Relaxed structures: P-3m1 ZrTe2(0001) on P4/nmm ZrSiS(001)

7 cells of ZrTe2(0001) on 8 of ZrSiS(001), with [1-100] along [100]; the film is strained by +2.6% and +1.5% in the plane and −2.4% along its normal. The learned potential PET-MAD placed the film on the substrate, for up to three pairs of terminations. DFT then relaxed up to 6 Å on each side of the interface, with the rest of the substrate held and the rest of the film rigid, and the same atoms of each slab alone.

The interface (32 S, 32 Si, 28 Te and 46 Zr atoms), relaxed in r2SCAN+rVV10:
138
Lattice="-7.0876 0 0 -3.5438 -14.1752 0 0 0 40.96" pbc="T T F"
S -8.859 -14.173 6.723
S -5.315 -14.173 6.723
S -8.859 -10.629 6.723
S -5.315 -10.629 6.723
S -5.315 -7.085 6.723
S -1.771 -7.085 6.723
S -5.315 -3.542 6.723
S -1.771 -3.542 6.723
Zr -7.086 -12.402 7.678
Zr -3.542 -12.402 7.678
Zr -7.086 -8.858 7.678
Zr -3.542 -8.858 7.678
Zr -7.086 -5.314 7.678
Zr -3.542 -5.314 7.678
Zr -7.086 -1.77 7.678
Zr -3.542 -1.77 7.678
Si -8.86 -12.403 9.84
Si -5.316 -12.403 9.84
Si -7.09 -10.631 9.839
Si -3.546 -10.631 9.839
Si -8.86 -8.86 9.84
Si -5.316 -8.86 9.84
Si -7.089 -7.087 9.839
Si -3.546 -7.087 9.839
Si -5.316 -5.316 9.84
Si -1.772 -5.316 9.84
Si -7.09 -3.543 9.839
Si -3.546 -3.543 9.839
Si -5.316 -1.772 9.84
Si -1.772 -1.772 9.84
Si -3.546 0.001 9.839
Si -0.002 0.001 9.839
Zr -8.86 -10.631 12.001
Zr -5.316 -10.631 12.001
Zr -5.316 -7.088 12.001
Zr -1.772 -7.088 12.001
Zr -5.316 -3.544 12.001
Zr -1.772 -3.544 12.001
Zr -5.316 0 12.001
Zr -1.772 0 12.001
S -7.088 -12.403 12.885
S -3.544 -12.403 12.885
S -7.088 -8.86 12.885
S -3.544 -8.86 12.885
S -7.088 -5.316 12.885
S -3.544 -5.316 12.885
S -7.088 -1.772 12.885
S -3.544 -1.772 12.885
S -8.86 -10.631 14.867
S -5.316 -10.631 14.867
S -5.316 -7.088 14.867
S -1.772 -7.088 14.867
S -5.316 -3.544 14.867
S -1.772 -3.544 14.867
S -5.316 0 14.867
S -1.772 0 14.867
Zr -7.088 -12.403 15.751
Zr -3.544 -12.403 15.751
Zr -7.088 -8.86 15.751
Zr -3.544 -8.86 15.751
Zr -7.088 -5.316 15.751
Zr -3.544 -5.316 15.751
Zr -7.088 -1.772 15.751
Zr -3.544 -1.772 15.751
Si -8.86 -12.403 17.939
Si -5.315 -12.404 17.944
Si -7.086 -10.631 17.941
Si -3.545 -10.631 17.942
Si -8.86 -8.859 17.941
Si -5.315 -8.86 17.943
Si -7.087 -7.087 17.942
Si -3.543 -7.088 17.942
Si -5.316 -5.317 17.941
Si -1.772 -5.315 17.943
Si -7.088 -3.543 17.942
Si -3.542 -3.544 17.942
Si -5.316 -1.772 17.939
Si -1.771 -1.771 17.944
Si -3.542 0 17.941
Si -0.001 0 17.942
Zr -8.86 -10.629 20.109
Zr -5.316 -10.634 20.12
Zr -5.316 -7.092 20.115
Zr -1.772 -7.084 20.115
Zr -5.316 -3.547 20.109
Zr -1.772 -3.541 20.12
Zr -5.316 0 20.107
Zr -1.771 0 20.123
S -7.083 -12.405 21.047
S -7.084 -8.863 21.05
S -3.54 -5.312 21.05
S -3.539 -1.77 21.046
S -3.542 -12.403 21.057
S -3.542 -8.857 21.054
S -7.086 -5.319 21.054
S -7.086 -1.774 21.057
Te -5.276 -10.148 24.125
Te -1.732 -4.027 24.125
Te -1.732 0 24.113
Te -8.818 -12.137 24.172
Te -8.819 -8.071 24.151
Te -5.274 -6.104 24.151
Te -5.274 -2.037 24.172
Zr -10.01 -14.173 25.868
Zr -6.458 -12.152 25.884
Zr -2.921 -10.114 25.872
Zr -6.462 -8.108 25.879
Zr -2.918 -6.062 25.879
Zr -6.465 -4.056 25.872
Zr -2.914 -2.018 25.884
Te -7.664 -14.173 27.601
Te -4.118 -12.149 27.602
Te -7.664 -10.123 27.602
Te -4.119 -8.099 27.603
Te -7.663 -6.072 27.602
Te -4.12 -4.049 27.602
Te -0.574 -2.023 27.602
Te -5.296 -14.171 30.827
Te -8.84 -12.146 30.827
Te -5.296 -10.121 30.827
Te -8.84 -8.096 30.827
Te -5.296 -6.071 30.827
Te -1.753 -4.046 30.827
Te -5.296 -2.021 30.827
Zr -6.487 -12.159 32.551
Zr -2.943 -10.134 32.551
Zr -6.487 -8.109 32.551
Zr -2.943 -6.084 32.551
Zr -6.487 -4.059 32.551
Zr -2.943 -2.034 32.551
Zr -6.487 -0.009 32.551
Te -4.128 -12.149 34.28
Te -7.672 -10.124 34.28
Te -4.128 -8.099 34.28
Te -7.672 -6.074 34.28
Te -4.128 -4.049 34.28
Te -0.584 -2.024 34.28
Te -4.128 0.001 34.28

The strained slab of P-3m1 ZrTe2(0001) alone (28 Te and 14 Zr atoms), relaxed in r2SCAN+rVV10:
42
Lattice="-7.0876 0 0 -3.5438 -14.1752 0 0 0 24" pbc="T T F"
Te -5.28 -14.165 6.93
Te -8.822 -12.141 6.929
Te -5.282 -10.116 6.928
Te -8.825 -8.092 6.929
Te -5.28 -6.067 6.926
Te -1.738 -4.04 6.928
Te -5.282 -2.013 6.927
Zr -6.461 -12.15 8.657
Zr -2.918 -10.126 8.655
Zr -6.463 -8.1 8.657
Zr -2.921 -6.076 8.657
Zr -6.465 -4.05 8.651
Zr -2.921 -2.024 8.655
Zr -6.462 0.001 8.658
Te -7.656 -14.168 10.381
Te -4.111 -12.14 10.381
Te -7.655 -10.115 10.382
Te -4.111 -8.091 10.381
Te -7.654 -6.067 10.379
Te -4.112 -4.042 10.378
Te -0.568 -2.017 10.379
Te -5.29 -14.163 13.621
Te -8.834 -12.138 13.621
Te -5.29 -10.113 13.621
Te -8.834 -8.088 13.621
Te -5.29 -6.063 13.621
Te -1.746 -4.037 13.621
Te -5.29 -2.012 13.621
Zr -6.481 -12.15 15.344
Zr -2.937 -10.126 15.344
Zr -6.481 -8.1 15.344
Zr -2.937 -6.075 15.344
Zr -6.481 -4.05 15.344
Zr -2.937 -2.025 15.344
Zr -6.481 0 15.344
Te -7.666 -14.166 17.073
Te -4.122 -12.141 17.073
Te -7.666 -10.116 17.073
Te -4.122 -8.091 17.073
Te -7.666 -6.066 17.073
Te -4.122 -4.041 17.073
Te -0.578 -2.015 17.073
